Relaxed structures from a DFT study of MoCl3 adsorbed on Si-terminated Mo3Si(110)

They can include metastable forms and reference structures, such as a clean host or a free molecule. Learned potentials proposed many of the starting structures, and made any amorphous part.

A slab (Cl3Mo49Si24), relaxed in rev-vdW-DF2 with the first 32 atoms held:
76
Lattice="11.9807 0 0 -3.9936 11.2955 0 0 0 22.5" pbc="T T F"
Si 5.99 0 6
Si 9.984 1.412 6
Si 1.997 2.824 6
Si 5.99 4.236 6
Si -1.997 5.648 6
Si 1.997 7.06 6
Si 5.99 8.472 6
Si -1.997 9.884 6
Mo 0.499 0.706 6.865
Mo 3.494 0.706 6.865
Mo -0.499 3.53 6.865
Mo 8.486 3.53 6.865
Mo 4.493 6.354 6.865
Mo 7.488 6.354 6.865
Mo 0.499 9.178 6.865
Mo 3.494 9.178 6.865
Mo 7.987 0.706 7.729
Mo 5.99 2.118 7.729
Mo 3.994 3.53 7.729
Mo 1.997 4.942 7.729
Mo 0 6.354 7.729
Mo -1.997 7.766 7.729
Mo 7.987 9.178 7.729
Mo 5.99 10.589 7.729
Mo 1.498 2.118 8.594
Mo 10.483 2.118 8.594
Mo 6.489 4.942 8.594
Mo 9.485 4.942 8.594
Mo 2.496 7.766 8.594
Mo 5.491 7.766 8.594
Mo -1.498 10.589 8.594
Mo 1.498 10.589 8.594
Si 0.006 0.009 9.438
Si 3.994 1.398 9.431
Si 7.995 2.829 9.443
Si -0.01 4.234 9.441
Si 3.996 5.668 9.447
Si 7.978 7.046 9.446
Si -0.008 8.471 9.429
Si 3.998 9.874 9.45
Mo 9.427 0.62 10.313
Mo 5.441 3.439 10.303
Mo 2.558 3.607 10.305
Mo 1.431 6.304 10.332
Mo -1.428 6.449 10.332
Mo -2.537 9.074 10.312
Mo 6.512 9.278 10.322
Mo 6.575 0.738 10.358
Mo 1.988 0.714 11.149
Mo 1.975 9.192 11.084
Mo -0.033 10.583 11.114
Mo -0.004 2.119 11.155
Mo 9.981 3.54 11.165
Mo 7.997 4.949 11.162
Mo 5.975 6.345 11.162
Mo 3.977 7.778 11.208
Mo 4.457 2.048 12.089
Mo 7.552 2.185 12.078
Mo 0.441 4.845 12.077
Mo 3.562 4.953 12.092
Mo 8.462 7.703 12.105
Mo 7.52 10.663 12.095
Mo -0.348 7.939 12.239
Mo 4.372 10.435 12.283
Si 9.929 1.341 12.688
Si 2.048 2.878 12.685
Si 5.967 4.156 12.68
Si -1.908 5.753 12.704
Si 6.088 8.496 12.679
Si -2.067 9.847 12.668
Si 5.94 0.067 12.769
Si 1.991 6.826 12.756
Mo 2.48 9.036 13.673
Cl 0.198 8.842 14.605
Cl 4.272 10.233 14.809
Cl 3.063 7.07 15.086

A slab (Cl3Mo49Si24), relaxed in rev-vdW-DF2 with the first 32 atoms held:
76
Lattice="11.9807 0 0 -3.9936 11.2955 0 0 0 22.5" pbc="T T F"
Si 5.99 0 6
Si 9.984 1.412 6
Si 1.997 2.824 6
Si 5.99 4.236 6
Si -1.997 5.648 6
Si 1.997 7.06 6
Si 5.99 8.472 6
Si -1.997 9.884 6
Mo 0.499 0.706 6.865
Mo 3.494 0.706 6.865
Mo -0.499 3.53 6.865
Mo 8.486 3.53 6.865
Mo 4.493 6.354 6.865
Mo 7.488 6.354 6.865
Mo 0.499 9.178 6.865
Mo 3.494 9.178 6.865
Mo 7.987 0.706 7.729
Mo 5.99 2.118 7.729
Mo 3.994 3.53 7.729
Mo 1.997 4.942 7.729
Mo 0 6.354 7.729
Mo -1.997 7.766 7.729
Mo 7.987 9.178 7.729
Mo 5.99 10.589 7.729
Mo 1.498 2.118 8.594
Mo 10.483 2.118 8.594
Mo 6.489 4.942 8.594
Mo 9.485 4.942 8.594
Mo 2.496 7.766 8.594
Mo 5.491 7.766 8.594
Mo -1.498 10.589 8.594
Mo 1.498 10.589 8.594
Si 3.98 1.408 9.431
Si 8.005 2.833 9.447
Si 3.995 5.657 9.443
Si 7.978 7.046 9.446
Si 0.007 8.48 9.438
Si 3.995 9.873 9.441
Si -3.991 11.287 9.429
Si -0.011 4.237 9.45
Mo 9.461 0.627 10.332
Mo 6.542 0.79 10.305
Mo 5.422 3.453 10.303
Mo 1.436 6.27 10.313
Mo -1.41 6.408 10.322
Mo -2.58 9.104 10.312
Mo 6.556 9.275 10.332
Mo 2.498 3.622 10.358
Mo 2.002 0.672 11.114
Mo 0.021 2.102 11.083
Mo 0.011 10.584 11.149
Mo 10.002 3.518 11.208
Mo 7.984 4.925 11.161
Mo 5.994 6.365 11.162
Mo 4.004 7.766 11.165
Mo 1.999 9.174 11.155
Mo 4.439 2.061 12.089
Mo 7.476 2.186 12.092
Mo 3.537 5.025 12.078
Mo 8.436 7.722 12.105
Mo -0.44 7.821 12.095
Mo 4.421 10.503 12.077
Mo 7.6 10.79 12.24
Mo 0.394 4.776 12.283
Si 6.025 0.067 12.685
Si 5.923 4.187 12.68
Si -2.007 5.748 12.679
Si 1.949 6.984 12.688
Si 6.06 8.591 12.704
Si -2.008 9.805 12.667
Si 9.765 1.327 12.758
Si 2.078 2.8 12.77
Mo -0.292 2.525 13.67
Cl 0.286 0.31 14.604
Cl 0.23 4.612 14.81
Cl 9.628 2.407 15.074

A slab (Cl3Mo49Si24), relaxed in rev-vdW-DF2 with the first 32 atoms held:
76
Lattice="11.9807 0 0 -3.9936 11.2955 0 0 0 22.5" pbc="T T F"
Si 5.99 0 6
Si 9.984 1.412 6
Si 1.997 2.824 6
Si 5.99 4.236 6
Si -1.997 5.648 6
Si 1.997 7.06 6
Si 5.99 8.472 6
Si -1.997 9.884 6
Mo 0.499 0.706 6.865
Mo 3.494 0.706 6.865
Mo -0.499 3.53 6.865
Mo 8.486 3.53 6.865
Mo 4.493 6.354 6.865
Mo 7.488 6.354 6.865
Mo 0.499 9.178 6.865
Mo 3.494 9.178 6.865
Mo 7.987 0.706 7.729
Mo 5.99 2.118 7.729
Mo 3.994 3.53 7.729
Mo 1.997 4.942 7.729
Mo 0 6.354 7.729
Mo -1.997 7.766 7.729
Mo 7.987 9.178 7.729
Mo 5.99 10.589 7.729
Mo 1.498 2.118 8.594
Mo 10.483 2.118 8.594
Mo 6.489 4.942 8.594
Mo 9.485 4.942 8.594
Mo 2.496 7.766 8.594
Mo 5.491 7.766 8.594
Mo -1.498 10.589 8.594
Mo 1.498 10.589 8.594
Si 3.992 1.388 9.443
Si 0 4.236 9.409
Si 4.006 5.649 9.426
Si 7.965 7.05 9.443
Si -0.003 8.484 9.426
Si 3.99 9.878 9.435
Si -0.003 0.005 9.454
Si 7.993 2.823 9.454
Mo 9.443 0.647 10.329
Mo 6.584 0.767 10.336
Mo 5.465 3.413 10.318
Mo 2.569 3.611 10.312
Mo 1.432 6.261 10.313
Mo -1.444 6.449 10.312
Mo -2.597 9.113 10.318
Mo 6.516 9.286 10.337
Mo 0.048 2.156 11.122
Mo 10.004 3.588 11.123
Mo 3.968 7.723 11.148
Mo 1.966 9.14 11.148
Mo 1.989 0.692 11.174
Mo 7.977 4.929 11.175
Mo 5.974 6.328 11.154
Mo -0.019 10.566 11.154
Mo 4.454 2.008 12.094
Mo 0.458 4.883 12.103
Mo 3.543 4.985 12.117
Mo 8.397 7.692 12.094
Mo -0.474 7.826 12.117
Mo 4.389 10.441 12.16
Mo 7.622 2.173 12.277
Mo 7.494 10.735 12.277
Si 10.105 1.584 12.647
Si 5.996 0.01 12.681
Si 2.059 2.885 12.687
Si 5.94 4.134 12.687
Si -1.96 5.727 12.687
Si 1.944 6.985 12.694
Si 5.999 8.479 12.681
Si -2.076 9.803 12.685
Mo 9.038 0.07 14.28
Cl 7.699 1.998 14.82
Cl 7.307 10.745 14.82
Cl 4.205 10.186 16.096

A slab (Cl3Mo49Si24), relaxed in rev-vdW-DF2 with the first 32 atoms held:
76
Lattice="11.9807 0 0 -3.9936 11.2955 0 0 0 22.5" pbc="T T F"
Si 5.99 0 6
Si 9.984 1.412 6
Si 1.997 2.824 6
Si 5.99 4.236 6
Si -1.997 5.648 6
Si 1.997 7.06 6
Si 5.99 8.472 6
Si -1.997 9.884 6
Mo 0.499 0.706 6.865
Mo 3.494 0.706 6.865
Mo -0.499 3.53 6.865
Mo 8.486 3.53 6.865
Mo 4.493 6.354 6.865
Mo 7.488 6.354 6.865
Mo 0.499 9.178 6.865
Mo 3.494 9.178 6.865
Mo 7.987 0.706 7.729
Mo 5.99 2.118 7.729
Mo 3.994 3.53 7.729
Mo 1.997 4.942 7.729
Mo 0 6.354 7.729
Mo -1.997 7.766 7.729
Mo 7.987 9.178 7.729
Mo 5.99 10.589 7.729
Mo 1.498 2.118 8.594
Mo 10.483 2.118 8.594
Mo 6.489 4.942 8.594
Mo 9.485 4.942 8.594
Mo 2.496 7.766 8.594
Mo 5.491 7.766 8.594
Mo -1.498 10.589 8.594
Mo 1.498 10.589 8.594
Si 0.021 0.013 9.437
Si 3.979 1.393 9.439
Si 8 2.84 9.436
Si -0.021 4.224 9.441
Si 3.999 5.655 9.432
Si 7.987 7.06 9.449
Si -0.002 8.473 9.448
Si 3.988 9.877 9.432
Mo 9.417 0.632 10.314
Mo 6.547 0.796 10.316
Mo 5.431 3.442 10.316
Mo 2.56 3.605 10.314
Mo 1.428 6.277 10.29
Mo -1.474 6.441 10.348
Mo 6.559 9.258 10.287
Mo -2.524 9.092 10.353
Mo 5.976 6.338 11.144
Mo 3.994 7.766 11.145
Mo 2.013 9.195 11.139
Mo 1.999 0.697 11.185
Mo 0.002 2.116 11.16
Mo 9.98 3.53 11.181
Mo 7.987 4.936 11.155
Mo -0.006 10.587 11.162
Mo 7.519 10.678 12.046
Mo 4.455 2.058 12.109
Mo 7.525 2.177 12.11
Mo 0.48 4.859 12.055
Mo 3.545 4.993 12.107
Mo 4.443 10.543 12.111
Mo 8.41 7.623 12.225
Mo -0.419 7.915 12.216
Si 2.002 6.968 12.645
Si 5.988 8.571 12.635
Si 6.025 0.056 12.692
Si 9.933 1.347 12.689
Si 2.052 2.886 12.69
Si 5.955 4.179 12.693
Si -1.898 5.688 12.748
Si -2.109 9.8 12.784
Mo -1.965 7.617 14.353
Cl 0.315 8.324 14.649
Cl 7.651 7.383 14.672
Cl -1.719 6.36 16.298

A slab (Cl3Mo49Si24), relaxed in rev-vdW-DF2 with the first 32 atoms held:
76
Lattice="11.9807 0 0 -3.9936 11.2955 0 0 0 22.5" pbc="T T F"
Si 5.99 0 6
Si 9.984 1.412 6
Si 1.997 2.824 6
Si 5.99 4.236 6
Si -1.997 5.648 6
Si 1.997 7.06 6
Si 5.99 8.472 6
Si -1.997 9.884 6
Mo 0.499 0.706 6.865
Mo 3.494 0.706 6.865
Mo -0.499 3.53 6.865
Mo 8.486 3.53 6.865
Mo 4.493 6.354 6.865
Mo 7.488 6.354 6.865
Mo 0.499 9.178 6.865
Mo 3.494 9.178 6.865
Mo 7.987 0.706 7.729
Mo 5.99 2.118 7.729
Mo 3.994 3.53 7.729
Mo 1.997 4.942 7.729
Mo 0 6.354 7.729
Mo -1.997 7.766 7.729
Mo 7.987 9.178 7.729
Mo 5.99 10.589 7.729
Mo 1.498 2.118 8.594
Mo 10.483 2.118 8.594
Mo 6.489 4.942 8.594
Mo 9.485 4.942 8.594
Mo 2.496 7.766 8.594
Mo 5.491 7.766 8.594
Mo -1.498 10.589 8.594
Mo 1.498 10.589 8.594
Si -0.001 0.014 9.431
Si 3.988 1.403 9.438
Si 0.009 4.237 9.429
Si 4.003 5.661 9.446
Si 7.984 7.04 9.447
Si 0.01 8.474 9.441
Si 3.986 9.879 9.443
Si 7.982 2.834 9.451
Mo 6.548 0.792 10.313
Mo 5.469 3.429 10.322
Mo 2.537 3.634 10.312
Mo 1.428 6.258 10.332
Mo -1.431 6.403 10.333
Mo -2.558 9.1 10.305
Mo 6.539 9.268 10.303
Mo 9.399 0.674 10.357
Mo 2.006 0.698 11.149
Mo 0.034 2.124 11.115
Mo 10.006 3.515 11.082
Mo 8.005 4.929 11.208
Mo 6.006 6.362 11.161
Mo 3.984 7.758 11.162
Mo 2 9.168 11.165
Mo 0.004 10.589 11.155
Mo 4.46 2.044 12.096
Mo 3.518 5.004 12.105
Mo 8.419 7.754 12.092
Mo -0.441 7.862 12.077
Mo 4.429 10.522 12.078
Mo 7.524 10.659 12.089
Mo 0.348 4.769 12.24
Mo 7.61 2.273 12.283
Si 6.046 0.071 12.689
Si 2.068 2.861 12.667
Si 5.892 4.212 12.679
Si 1.908 6.954 12.704
Si 6.014 8.552 12.679
Si -2.048 9.829 12.684
Si 10.034 1.342 12.769
Si -1.99 5.883 12.759
Mo 9.506 3.668 13.668
Cl -0.195 3.862 14.605
Cl 7.709 2.485 14.811
Cl 8.934 5.656 15.071
